Relaxed structures from a DFT study of interstitial H in amorphous In-Ga-Zn oxide (In:Ga:Zn = 1:4:1)

They can include metastable forms and reference structures, such as a clean host or a free molecule. Learned potentials proposed many of the starting structures, and made any amorphous part.

A periodic cell (Ga48HIn12O102Zn12, charge +1), relaxed in r2SCAN:
175
Lattice="12.8 0 0 0 12.8 0 0 0 12.8" pbc="T T T"
O 7.46 4.578 0.181
O 5.47 0.089 0.295
Zn 11.957 5.678 0.282
O 8.491 9.91 0.342
O 11.112 10.757 0.319
O -0.001 3.888 0.385
O 4.908 3.925 0.386
O 2.696 5.957 0.371
Ga 5.364 1.994 0.548
O 11.771 1.249 0.579
O 9.579 2.979 0.61
Ga 1.736 10.701 0.564
In 7.007 11.415 0.625
Zn 1.69 7.625 0.866
Ga 2.676 0.834 1.173
Zn 8.733 1.358 1.237
O 10.332 5.578 1.246
O 10.808 8.369 1.331
Ga 4.327 8.815 1.318
Zn 1.452 4.65 1.354
O 7.894 6.881 1.454
O 2.565 9.21 1.64
Ga 9.857 10.011 1.624
O 2.898 11.883 1.616
O 6.835 2.168 1.706
O 5.726 9.984 1.741
In 4.238 5.375 1.768
O 0.371 6.476 1.791
Ga 7.083 4.068 1.95
O 4.109 1.692 2.004
O 4.978 7.267 2.039
O 1.484 1.878 2.117
Ga 10.082 3.978 2.071
Ga 9.601 7.143 2.071
Ga 12.472 1.786 2.195
O 0.536 11.121 2.422
Zn 6.78 8.019 2.474
O 7.193 12.015 2.666
O 2.631 4.422 2.905
O 8.791 8.872 2.918
O 11.517 3.21 3.003
O 10.124 11.262 3.004
O 9.344 1.187 3.076
O 8.544 4.128 3.083
O 5.7 4.58 3.076
In 5.694 0.932 3.225
Ga 2.143 11.513 3.252
Ga 12.377 6.997 3.363
Ga 11.889 11.506 3.461
O 12.107 0.624 3.62
Ga 6.074 10.632 3.558
O 10.537 6.683 3.708
In 2.663 2.411 3.918
O 0.091 8.663 3.952
Ga 8.514 12.487 3.967
O 6.178 8.861 4.134
O 4.957 11.982 4.135
Ga 10.639 1.396 4.391
O 3.093 7.346 4.379
O 2.824 10.252 4.382
O 2.21 0.155 4.509
Zn 8.268 2.875 4.526
Zn 12.385 4.116 4.495
Zn 2.3 5.58 4.51
Ga 1.89 8.7 4.538
O 7.259 1.149 4.635
O 4.667 2.345 4.641
Ga 8.85 9.425 4.641
O 0.358 5.891 4.677
Ga 5.229 4.258 4.864
O 7.744 10.915 4.968
O 0.998 2.919 5.091
O 12.492 11.263 5.234
In 4.928 7.794 5.361
O 10.452 9.783 5.42
O 9.774 0.051 5.459
O 10.078 2.756 5.453
Ga 9.911 6.715 5.455
O 5.925 5.966 5.598
O 3.536 4.57 5.697
O 8.479 7.881 5.716
Ga 12.169 9.167 5.744
O 6.786 3.563 5.796
In 3.758 11.564 5.837
Ga 0.907 12.577 5.811
O 9.137 5.188 6.129
In 6.026 1.591 6.33
O 11.393 7.394 6.341
O 1.129 8.726 6.266
O 5.335 10.239 6.368
O 11.98 4.406 6.537
Ga 7.316 5.202 6.536
Zn 10.733 11.338 6.577
Ga 12.681 6.138 6.846
Ga 6.974 11.103 6.795
O 0.08 0.943 6.908
Ga 0.348 2.782 6.869
O 4.401 0.402 6.978
O 1.944 11.517 6.957
O 7.365 0.056 7.138
Ga 9.087 0.721 7.147
Ga 10.132 3.731 7.061
O 3.836 8.246 7.12
O 1.708 6.213 7.216
Ga 2.965 4.819 7.444
Ga 8.057 8.263 7.495
O 8.598 10.085 7.531
Ga 2.12 7.989 7.653
O 11.992 10.004 7.681
O 8.761 2.432 7.823
O 1.753 3.436 7.924
O 6.345 7.848 7.851
Ga 5.129 9.277 8.075
O 10.314 12.531 8.069
Ga 0.898 10.706 8.238
O 11.651 2.607 8.305
O 5.82 2.209 8.405
O 7.332 5.334 8.372
H 8.581 10.416 8.458
O 10.182 4.823 8.625
O 9.239 7.5 8.637
O 6.33 10.675 8.575
Ga 4.433 0.95 8.71
O 12.467 6.988 8.668
O 3.984 5.306 8.84
In 11.063 8.484 8.801
Zn 5.66 6.2 8.926
In 11.931 0.619 9.049
O 1.737 9.25 8.97
Ga 7.469 2.278 9.258
Ga 8.823 5.814 9.37
O 0.584 11.998 9.49
O 2.942 1.606 9.577
Ga 11.426 3.924 9.578
Ga 1.527 3.127 9.758
O 4.554 8.855 9.776
O 7.79 0.586 9.971
O 0.279 4.586 9.994
Ga 6.694 11.788 9.958
O 4.968 12.617 10.057
Ga 0.449 6.412 10.234
O 2.16 7.018 10.421
O 8.469 11.001 10.359
O 7.753 3.478 10.62
O 0.386 1.879 10.65
O 10.463 9.044 10.739
In 2.694 9.048 10.86
Zn 1.626 12.764 10.931
O 10.927 0.139 10.974
O 5.626 5.741 10.975
Ga 9.129 12.639 11.04
Ga 3.704 2.302 11.128
O 10.725 3.325 11.141
O 2.673 3.789 11.083
In 3.541 5.695 11.164
O 9.068 5.765 11.178
O 7.378 8.216 11.195
Ga 5.7 8.96 11.214
O 5.494 2.331 11.412
Ga 8.762 9.479 11.356
O 5.997 10.798 11.553
Ga 6.189 4.105 11.657
O 12.237 6.89 11.666
O 2.965 10.998 11.701
Ga 4.454 12.072 11.783
Ga 9.084 3.993 11.91
Ga 12.139 2.571 12.091
O 3.041 0.913 12.165
O 4.312 8.413 12.292
In 11.793 8.856 12.345
Zn 7.73 6.625 12.368
O 1.057 9.155 12.37
O 0.77 12.135 12.573
Ga 11.767 12.338 12.557
O 8.54 12.768 12.772

A periodic cell (Ga48HIn12O102Zn12, charge +1), relaxed in HSE06:
175
Lattice="12.8 0 0 0 12.8 0 0 0 12.8" pbc="T T T"
O 7.471 4.577 0.179
O 5.456 0.078 0.292
Zn 11.953 5.684 0.294
O 11.108 10.763 0.317
O 0.008 3.896 0.377
O 4.956 3.925 0.435
O 2.719 5.952 0.366
O 8.49 9.939 0.352
O 11.792 1.251 0.567
Ga 5.358 1.98 0.556
O 9.578 2.977 0.599
Ga 1.741 10.692 0.561
In 6.998 11.424 0.633
Zn 1.697 7.623 0.846
Ga 2.671 0.83 1.171
Zn 8.716 1.366 1.237
Zn 1.46 4.668 1.344
O 10.334 5.582 1.264
O 10.797 8.379 1.323
Ga 4.333 8.817 1.308
O 7.907 6.903 1.448
O 2.573 9.21 1.618
Ga 9.858 10.017 1.629
O 2.877 11.883 1.616
O 6.819 2.154 1.714
O 5.729 9.982 1.743
In 4.243 5.378 1.772
O 0.376 6.489 1.786
Ga 7.052 4.054 1.936
O 4.106 1.675 2.002
O 4.974 7.267 2.024
O 1.482 1.865 2.124
Ga 10.066 3.976 2.06
Ga 9.605 7.152 2.076
Ga 12.468 1.789 2.19
O 0.529 11.113 2.444
Zn 6.778 8.024 2.474
O 7.177 12.014 2.672
O 2.641 4.42 2.897
O 8.794 8.873 2.928
O 11.507 3.208 2.988
O 10.131 11.247 3.018
O 9.323 1.173 3.077
O 8.524 4.107 3.059
O 5.698 4.593 3.087
In 5.676 0.93 3.236
Ga 2.132 11.52 3.255
Ga 12.386 6.988 3.367
Ga 11.888 11.512 3.475
O 12.086 0.63 3.606
Ga 6.066 10.629 3.558
O 10.542 6.697 3.708
In 2.655 2.413 3.911
O 0.096 8.647 3.972
Ga 8.488 12.491 3.977
O 6.149 8.862 4.137
O 4.955 11.98 4.137
Ga 10.619 1.391 4.378
O 3.085 7.354 4.387
O 2.818 10.263 4.383
O 2.204 0.157 4.51
Zn 8.26 2.878 4.521
Zn 12.382 4.099 4.495
Zn 2.295 5.58 4.499
Ga 1.891 8.713 4.543
O 7.237 1.154 4.633
O 4.649 2.352 4.638
Ga 8.871 9.437 4.641
O 0.356 5.866 4.652
Ga 5.223 4.26 4.867
O 7.745 10.91 4.968
O 1.006 2.915 5.093
O 12.486 11.288 5.25
In 4.921 7.774 5.348
O 10.082 2.76 5.44
O 10.468 9.777 5.433
O 9.761 0.058 5.455
Ga 9.916 6.715 5.45
O 5.93 5.967 5.602
O 3.538 4.593 5.703
O 8.496 7.889 5.717
O 6.775 3.562 5.797
Ga 12.168 9.137 5.758
In 3.763 11.567 5.836
Ga 0.921 12.578 5.823
O 9.139 5.189 6.123
In 6.025 1.592 6.329
O 11.409 7.372 6.33
O 1.141 8.751 6.271
O 5.332 10.261 6.384
O 11.988 4.398 6.55
Ga 7.32 5.197 6.53
Zn 10.768 11.35 6.562
Ga 6.973 11.107 6.797
O 0.114 0.947 6.925
Ga 0.361 2.78 6.872
Ga 12.664 6.125 6.894
O 4.408 0.406 6.97
O 1.956 11.512 6.958
O 7.369 0.059 7.123
Ga 9.091 0.711 7.15
Ga 10.134 3.723 7.053
O 3.858 8.24 7.109
O 1.691 6.229 7.228
Ga 2.954 4.835 7.442
Ga 8.068 8.263 7.491
O 8.582 10.085 7.531
Ga 2.142 8 7.634
O 12 9.982 7.697
O 8.771 2.421 7.819
O 1.75 3.453 7.929
O 6.364 7.853 7.873
Ga 5.146 9.275 8.072
O 10.339 12.537 8.052
Ga 0.906 10.695 8.232
O 11.658 2.595 8.307
O 5.832 2.198 8.398
O 7.345 5.343 8.362
H 8.563 10.412 8.453
O 10.185 4.805 8.619
O 9.259 7.504 8.626
O 6.337 10.682 8.578
Ga 4.44 0.95 8.702
O 12.435 6.982 8.692
O 3.969 5.333 8.831
In 11.064 8.498 8.836
Zn 5.668 6.183 8.929
In 11.939 0.617 9.05
O 1.754 9.243 8.963
Ga 7.478 2.268 9.252
Ga 8.841 5.819 9.35
O 0.584 11.994 9.475
O 2.954 1.616 9.56
Ga 11.429 3.91 9.573
Ga 1.524 3.132 9.758
O 4.557 8.876 9.772
O 7.801 0.578 9.96
O 0.273 4.591 9.991
Ga 6.7 11.789 9.959
O 4.977 12.627 10.054
Ga 0.439 6.414 10.248
O 8.472 11.002 10.368
O 2.146 7.019 10.453
O 0.385 1.888 10.644
O 7.738 3.45 10.629
O 10.46 9.044 10.76
In 2.7 9.047 10.854
Zn 1.627 12.723 10.934
O 10.923 0.132 10.971
O 5.598 5.711 10.973
Ga 9.126 12.637 11.047
Ga 3.691 2.287 11.121
O 10.73 3.327 11.139
O 2.68 3.785 11.075
In 3.528 5.687 11.148
O 9.058 5.745 11.157
O 7.379 8.229 11.215
Ga 5.704 8.972 11.207
O 5.468 2.339 11.439
Ga 8.759 9.491 11.374
O 6.002 10.807 11.551
Ga 6.187 4.1 11.674
O 12.235 6.902 11.678
O 2.964 11.003 11.683
Ga 4.458 12.067 11.771
Ga 9.076 3.977 11.894
Ga 12.146 2.58 12.087
O 3.026 0.913 12.165
O 4.316 8.439 12.282
Zn 7.756 6.622 12.369
In 11.795 8.865 12.356
O 1.055 9.16 12.359
O 0.763 12.112 12.572
Ga 11.767 12.339 12.552
O 8.516 12.779 12.765

A periodic cell (Ga48HIn12O102Zn12, charge -1), relaxed in r2SCAN:
175
Lattice="12.8 0 0 0 12.8 0 0 0 12.8" pbc="T T T"
O 7.421 4.601 0.191
O 5.366 0.114 0.26
O 0.041 3.876 0.342
Zn 11.969 5.654 0.254
O 11.089 10.778 0.289
O 4.875 3.901 0.419
O 2.717 5.953 0.359
O 8.373 9.972 0.475
O 11.72 1.276 0.583
Ga 5.316 2.001 0.57
O 9.533 2.999 0.61
In 6.914 11.484 0.64
Ga 1.333 10.777 0.77
Zn 1.681 7.583 0.891
Ga 2.652 0.775 1.152
O 10.313 5.572 1.165
Zn 8.702 1.394 1.287
Zn 1.465 4.639 1.348
O 10.81 8.399 1.279
O 7.931 6.876 1.478
Ga 4.241 8.847 1.485
Ga 9.84 10.012 1.626
O 2.785 11.778 1.565
O 6.791 2.197 1.723
In 4.248 5.404 1.769
O 0.361 6.396 1.769
O 5.623 10.069 1.813
O 5.084 7.27 1.885
O 4.061 1.624 2.041
Ga 7.08 4.093 1.964
Ga 9.647 7.153 2.044
O 1.454 1.812 2.102
Ga 10.088 4.002 2.054
O 2.494 8.917 2.109
Ga 12.438 1.771 2.208
O 0.484 11.149 2.447
Zn 6.832 8.044 2.476
O 7.137 12.136 2.636
O 2.658 4.407 2.889
O 8.843 8.859 2.949
O 10.089 11.35 2.923
O 11.546 3.251 2.951
O 9.353 1.229 3.11
O 8.553 4.14 3.079
O 5.708 4.623 3.094
In 5.698 0.96 3.261
Ga 2.122 11.571 3.308
Ga 12.407 6.951 3.355
Ga 11.805 11.473 3.545
O 12.086 0.609 3.641
O 10.568 6.591 3.648
Ga 6.089 10.668 3.603
O 0.124 8.642 3.812
In 2.677 2.405 3.876
Ga 8.502 12.497 3.943
Ga 2.007 8.699 4.13
O 6.168 8.857 4.114
O 4.985 12.023 4.214
O 3.197 7.306 4.374
O 2.872 10.314 4.376
O 2.213 0.223 4.496
Ga 10.632 1.337 4.466
Zn 8.308 2.895 4.537
Zn 12.39 4.112 4.474
Zn 2.335 5.578 4.517
O 4.681 2.386 4.642
O 0.415 5.845 4.62
O 7.281 1.185 4.652
Ga 8.869 9.425 4.689
O 7.71 10.925 4.831
Ga 5.26 4.286 4.891
O 1.026 2.932 5.066
O 12.697 11.21 5.134
O 10.575 9.865 5.211
O 10.137 2.776 5.438
Ga 9.968 6.691 5.411
In 4.984 7.8 5.391
O 9.742 0.007 5.48
O 5.978 5.975 5.621
Ga 12.287 9.201 5.649
O 3.57 4.603 5.729
O 8.533 7.827 5.672
O 6.819 3.581 5.808
Ga 0.914 12.605 5.81
In 3.785 11.544 5.895
O 1.264 8.751 6.044
O 9.186 5.174 6.128
O 11.489 7.402 6.173
In 6.04 1.599 6.326
O 5.347 10.202 6.416
O 12.007 4.421 6.536
Ga 7.371 5.221 6.556
Ga 0.368 2.816 6.836
Ga 7.02 11.034 6.838
Zn 10.402 11.028 6.813
O 0.048 0.986 6.864
Ga 12.66 6.167 6.895
O 4.387 0.448 6.972
O 1.958 11.589 6.982
O 7.323 0.023 7.132
Ga 10.159 3.712 7.073
Ga 9.052 0.665 7.164
O 1.698 6.253 7.228
O 3.957 8.119 7.181
O 8.604 10.09 7.19
Ga 2.965 4.874 7.457
Ga 2.173 8.062 7.461
Ga 8.167 8.343 7.477
O 11.996 9.959 7.588
O 8.767 2.408 7.796
O 1.765 3.458 7.909
O 6.47 7.842 7.912
O 10.277 12.498 8.101
Ga 5.191 9.203 8.159
Ga 0.86 10.707 8.191
O 11.628 2.628 8.294
O 5.836 2.261 8.384
O 7.378 5.334 8.396
O 10.167 4.802 8.637
O 9.379 7.547 8.571
O 6.372 10.6 8.623
Ga 4.455 1 8.7
O 12.36 6.936 8.655
O 1.828 9.284 8.823
O 3.991 5.335 8.861
In 11.891 0.639 9.01
Zn 5.701 6.209 8.951
In 11.161 8.61 9.089
Ga 7.483 2.303 9.245
Ga 8.884 5.916 9.342
O 0.502 12 9.431
O 2.953 1.63 9.566
Ga 11.432 3.941 9.585
Ga 1.519 3.125 9.737
O 4.52 8.761 9.839
O 7.814 0.602 9.915
Ga 6.734 11.772 9.941
O 0.29 4.6 9.968
O 5.055 12.677 10.011
Ga 0.429 6.439 10.193
H 12.446 9.314 10.294
O 2.109 7.089 10.479
O 8.407 11.043 10.546
O 0.357 1.887 10.609
O 7.729 3.442 10.662
In 2.58 9.142 10.827
Zn 1.62 12.667 10.868
O 10.871 0.21 10.965
O 5.587 5.731 10.999
O 10.119 8.771 10.954
Ga 3.664 2.318 11.144
O 2.647 3.81 11.066
In 3.498 5.722 11.114
Ga 9.077 12.696 11.082
O 10.73 3.367 11.158
O 9.012 5.778 11.159
Ga 5.534 8.989 11.349
O 2.897 11.162 11.31
O 5.454 2.341 11.418
O 7.184 8.224 11.369
Ga 8.565 9.482 11.498
O 5.917 10.82 11.574
Ga 6.158 4.098 11.672
O 12.278 6.884 11.676
Ga 4.42 12.093 11.679
Ga 9.067 4.02 11.905
Ga 12.146 2.569 12.075
O 2.971 0.944 12.16
In 11.764 8.877 12.231
Zn 7.696 6.618 12.396
O 4.07 8.679 12.426
O 0.682 12.177 12.541
Ga 11.674 12.387 12.533
O 1.087 9.206 12.601
O 8.467 0.046 12.798

A periodic cell (Ga48HIn12O102Zn12, charge -1), relaxed in HSE06:
175
Lattice="12.8 0 0 0 12.8 0 0 0 12.8" pbc="T T T"
O 7.428 4.597 0.187
O 5.353 0.103 0.256
O 0.045 3.882 0.337
Zn 11.962 5.66 0.268
O 11.102 10.784 0.298
O 2.738 5.952 0.356
O 4.907 3.902 0.451
O 8.382 10.001 0.478
O 11.74 1.278 0.567
Ga 5.31 1.989 0.573
O 9.533 3 0.597
In 6.908 11.49 0.648
Ga 1.312 10.773 0.789
Zn 1.69 7.589 0.889
Ga 2.65 0.77 1.145
O 10.315 5.579 1.187
Zn 8.685 1.403 1.283
Zn 1.471 4.659 1.336
O 10.8 8.409 1.28
O 7.939 6.893 1.476
Ga 4.248 8.845 1.482
Ga 9.841 10.019 1.632
O 2.766 11.779 1.566
O 6.777 2.185 1.727
In 4.254 5.402 1.769
O 0.366 6.41 1.763
O 5.633 10.058 1.82
O 5.074 7.266 1.889
O 4.059 1.608 2.036
Ga 10.074 4.001 2.043
Ga 7.057 4.078 1.952
O 1.454 1.8 2.105
Ga 9.646 7.164 2.055
O 2.507 8.914 2.113
Ga 12.437 1.778 2.197
Zn 6.825 8.048 2.478
O 0.487 11.142 2.467
O 7.118 12.138 2.64
O 11.535 3.248 2.937
O 2.668 4.401 2.878
O 10.096 11.334 2.941
O 8.839 8.861 2.957
O 9.332 1.215 3.106
O 8.537 4.118 3.057
O 5.706 4.628 3.099
In 5.683 0.953 3.267
Ga 2.126 11.578 3.311
Ga 12.41 6.946 3.355
O 12.067 0.619 3.623
Ga 6.083 10.662 3.61
Ga 11.808 11.487 3.55
O 10.57 6.61 3.654
O 0.133 8.63 3.825
In 2.671 2.403 3.868
Ga 8.481 12.498 3.949
Ga 2.01 8.708 4.132
O 6.142 8.854 4.126
O 4.973 12.017 4.21
Ga 10.611 1.335 4.447
O 3.185 7.31 4.387
O 2.861 10.324 4.383
O 2.199 0.225 4.496
Zn 8.301 2.895 4.533
Zn 12.387 4.097 4.473
Zn 2.332 5.572 4.504
O 7.26 1.187 4.648
O 4.666 2.387 4.635
O 0.413 5.822 4.587
Ga 8.873 9.427 4.693
O 7.705 10.919 4.824
Ga 5.255 4.282 4.889
O 1.034 2.93 5.064
O 10.576 9.842 5.232
O 12.669 11.228 5.153
O 10.141 2.775 5.428
Ga 9.974 6.695 5.414
In 4.975 7.773 5.381
O 9.726 0.018 5.47
O 5.979 5.969 5.623
O 3.573 4.616 5.732
O 8.544 7.829 5.682
Ga 12.287 9.187 5.653
O 6.811 3.578 5.806
Ga 0.919 12.598 5.82
In 3.788 11.546 5.898
O 1.265 8.771 6.049
O 9.19 5.174 6.122
O 11.505 7.381 6.174
In 6.037 1.597 6.322
O 5.346 10.233 6.437
O 12.019 4.415 6.546
Ga 7.376 5.215 6.546
Ga 0.384 2.815 6.833
Ga 7.02 11.04 6.846
Zn 10.412 11.014 6.823
O 0.083 0.991 6.88
Ga 12.649 6.157 6.937
O 4.393 0.451 6.967
O 1.962 11.576 6.98
O 7.327 0.027 7.12
Ga 10.165 3.704 7.066
Ga 9.055 0.662 7.157
O 1.688 6.268 7.229
O 3.966 8.136 7.164
O 8.597 10.091 7.182
Ga 2.184 8.072 7.448
Ga 2.956 4.887 7.451
Ga 8.172 8.346 7.48
O 11.997 9.943 7.606
O 8.774 2.402 7.791
O 1.762 3.474 7.913
O 6.479 7.848 7.921
O 10.295 12.508 8.08
Ga 5.204 9.206 8.155
Ga 0.863 10.697 8.192
O 11.628 2.62 8.293
O 5.848 2.252 8.374
O 7.389 5.346 8.381
O 10.174 4.795 8.627
O 9.385 7.557 8.579
O 6.384 10.6 8.63
Ga 4.463 1 8.694
O 12.348 6.93 8.68
O 3.977 5.357 8.85
O 1.833 9.276 8.824
In 11.895 0.639 9.004
Zn 5.706 6.194 8.951
In 11.166 8.608 9.11
Ga 7.49 2.292 9.237
Ga 8.898 5.915 9.325
O 0.501 12.004 9.416
O 2.967 1.642 9.551
Ga 11.435 3.931 9.579
Ga 1.516 3.134 9.737
O 4.528 8.776 9.837
O 7.825 0.596 9.908
Ga 6.744 11.772 9.942
O 0.285 4.607 9.968
O 5.07 12.686 10.007
Ga 0.424 6.444 10.214
H 12.457 9.306 10.301
O 2.104 7.091 10.508
O 0.352 1.904 10.599
O 8.41 11.046 10.552
O 7.715 3.423 10.662
In 2.594 9.141 10.824
Zn 1.618 12.635 10.868
O 10.868 0.2 10.96
O 5.563 5.705 10.993
O 10.125 8.791 10.965
Ga 3.654 2.307 11.137
O 2.654 3.809 11.058
In 3.49 5.716 11.105
O 9.005 5.759 11.14
Ga 9.075 12.696 11.088
O 10.732 3.37 11.152
Ga 5.542 8.999 11.345
O 2.916 11.159 11.275
O 5.432 2.348 11.44
O 7.189 8.236 11.391
Ga 8.568 9.493 11.51
O 5.928 10.826 11.573
Ga 6.156 4.094 11.685
O 12.273 6.894 11.689
Ga 4.43 12.089 11.664
Ga 9.058 4.005 11.887
Ga 12.149 2.581 12.07
O 2.961 0.944 12.157
In 11.762 8.881 12.244
Zn 7.728 6.618 12.398
O 4.081 8.697 12.423
O 0.682 12.161 12.539
Ga 11.679 12.389 12.522
O 1.085 9.215 12.606
O 8.445 0.055 12.792

A periodic cell (Ga48HIn12O102Zn12, charge +1), relaxed in r2SCAN:
175
Lattice="12.8 0 0 0 12.8 0 0 0 12.8" pbc="T T T"
O 8.56 0.019 0.044
O 7.449 4.599 0.191
Zn 11.959 5.689 0.25
O 5.477 0.128 0.275
O 0.023 3.92 0.332
O 11.105 10.771 0.297
O 4.882 3.931 0.37
O 2.707 5.982 0.371
O 8.472 9.917 0.375
O 11.767 1.265 0.615
Ga 5.367 2.017 0.562
O 9.574 2.999 0.622
Ga 1.723 10.72 0.578
In 7.014 11.45 0.629
Zn 1.687 7.64 0.869
Ga 2.667 0.832 1.18
O 10.305 5.588 1.177
Zn 8.736 1.402 1.307
Zn 1.45 4.656 1.343
O 10.799 8.382 1.315
Ga 4.334 8.818 1.297
O 7.871 6.899 1.446
O 2.575 9.218 1.628
Ga 9.855 10.021 1.619
O 2.919 11.885 1.626
O 6.831 2.202 1.733
In 4.238 5.387 1.766
O 0.366 6.478 1.77
O 5.737 9.982 1.755
O 4.102 1.695 2.013
Ga 7.105 4.1 1.966
Ga 9.591 7.146 2.037
O 1.468 1.856 2.132
Ga 10.106 4.01 2.067
O 4.979 7.284 2.062
Ga 12.452 1.782 2.243
O 0.553 11.127 2.372
Zn 6.784 8.063 2.489
O 7.154 12.081 2.644
O 2.632 4.411 2.886
O 8.78 8.869 2.912
O 11.565 3.273 2.959
O 10.132 11.28 2.979
O 9.372 1.206 3.149
O 8.57 4.14 3.094
O 5.701 4.596 3.071
In 5.687 0.942 3.236
Ga 12.379 6.991 3.349
Ga 2.144 11.504 3.259
Ga 11.903 11.469 3.438
Ga 6.049 10.648 3.546
O 12.112 0.6 3.665
O 10.542 6.646 3.657
In 2.659 2.397 3.908
O 0.077 8.663 3.92
Ga 8.502 12.491 3.95
O 6.123 8.886 4.193
O 4.967 11.992 4.189
O 3.026 7.318 4.324
O 2.845 10.245 4.389
O 2.201 0.146 4.519
Ga 10.652 1.273 4.526
Zn 8.318 2.835 4.507
Zn 12.355 4.101 4.512
Zn 2.261 5.537 4.497
Ga 1.867 8.712 4.521
O 4.661 2.348 4.641
Ga 8.838 9.388 4.643
O 7.254 1.13 4.661
O 0.336 5.885 4.675
O 7.71 10.907 4.846
Ga 5.235 4.236 4.855
O 1.015 2.941 5.092
O 12.603 11.161 5.135
In 4.865 7.683 5.267
Ga 9.937 6.668 5.411
O 10.43 9.813 5.405
O 10.133 2.73 5.464
O 9.707 12.778 5.531
O 5.939 5.933 5.586
O 8.469 7.785 5.616
O 3.543 4.594 5.688
Ga 12.166 9.249 5.715
O 6.804 3.539 5.77
Ga 0.854 12.552 5.79
In 3.725 11.608 5.865
O 9.165 5.148 6.113
O 1.108 8.731 6.25
In 6.02 1.59 6.34
O 11.383 7.406 6.304
Ga 7.345 5.169 6.508
O 11.992 4.407 6.551
O 5.337 10.414 6.604
Ga 7.058 11.098 6.66
O 0.002 0.944 6.848
Ga 12.68 6.16 6.811
Ga 0.352 2.777 6.862
Zn 10.309 11.054 6.904
O 4.342 0.48 6.978
O 3.833 8.259 7.035
O 1.904 11.537 6.97
Ga 10.153 3.714 7.073
O 7.316 0.015 7.205
Ga 9.045 0.704 7.196
O 1.708 6.223 7.205
O 8.463 10.036 7.338
Ga 2.956 4.821 7.435
Ga 8.058 8.234 7.384
Ga 2.12 8.005 7.621
O 11.935 9.995 7.696
O 8.749 2.432 7.819
O 6.355 7.814 7.85
O 1.762 3.42 7.92
Ga 5.128 9.206 8.048
Ga 0.854 10.71 8.237
O 10.234 12.521 8.169
O 11.646 2.606 8.316
O 7.338 5.287 8.346
O 5.829 2.228 8.411
O 10.176 4.814 8.634
O 12.465 6.987 8.647
O 9.211 7.482 8.578
Ga 4.433 0.983 8.72
O 3.974 5.319 8.829
In 11.031 8.439 8.814
H 7.465 10.198 8.752
Zn 5.677 6.148 8.905
O 1.723 9.256 8.945
O 6.537 10.489 8.872
In 11.905 0.617 9.04
Ga 7.471 2.335 9.269
Ga 8.81 5.812 9.357
O 0.554 12.002 9.493
O 2.947 1.611 9.61
Ga 11.429 3.931 9.589
O 4.52 8.93 9.747
Ga 1.528 3.138 9.761
O 7.809 0.671 10.036
O 0.285 4.599 9.971
O 4.982 12.585 10.016
Ga 6.739 11.887 10.08
Ga 0.458 6.423 10.211
O 2.162 7.04 10.416
O 8.47 11.108 10.528
O 7.76 3.53 10.626
O 0.392 1.891 10.656
O 10.435 9.044 10.736
Zn 1.61 0.002 10.921
In 2.67 9.077 10.852
O 10.954 0.215 11.011
O 5.631 5.752 10.964
O 2.674 3.82 11.077
Ga 9.16 12.734 11.116
Ga 3.703 2.339 11.156
O 10.726 3.356 11.159
In 3.546 5.725 11.166
O 9.05 5.807 11.169
O 7.365 8.269 11.185
Ga 5.69 9.018 11.178
O 5.5 2.346 11.404
Ga 8.759 9.519 11.384
O 12.234 6.91 11.633
O 5.964 10.836 11.61
Ga 6.189 4.12 11.662
O 2.95 11.023 11.689
Ga 4.433 12.102 11.785
Ga 9.089 4.043 11.934
Ga 12.133 2.57 12.102
O 3.048 0.931 12.175
O 4.319 8.43 12.266
In 11.786 8.868 12.329
Zn 7.703 6.666 12.352
O 1.049 9.178 12.37
O 0.783 12.172 12.58
Ga 11.78 12.36 12.582
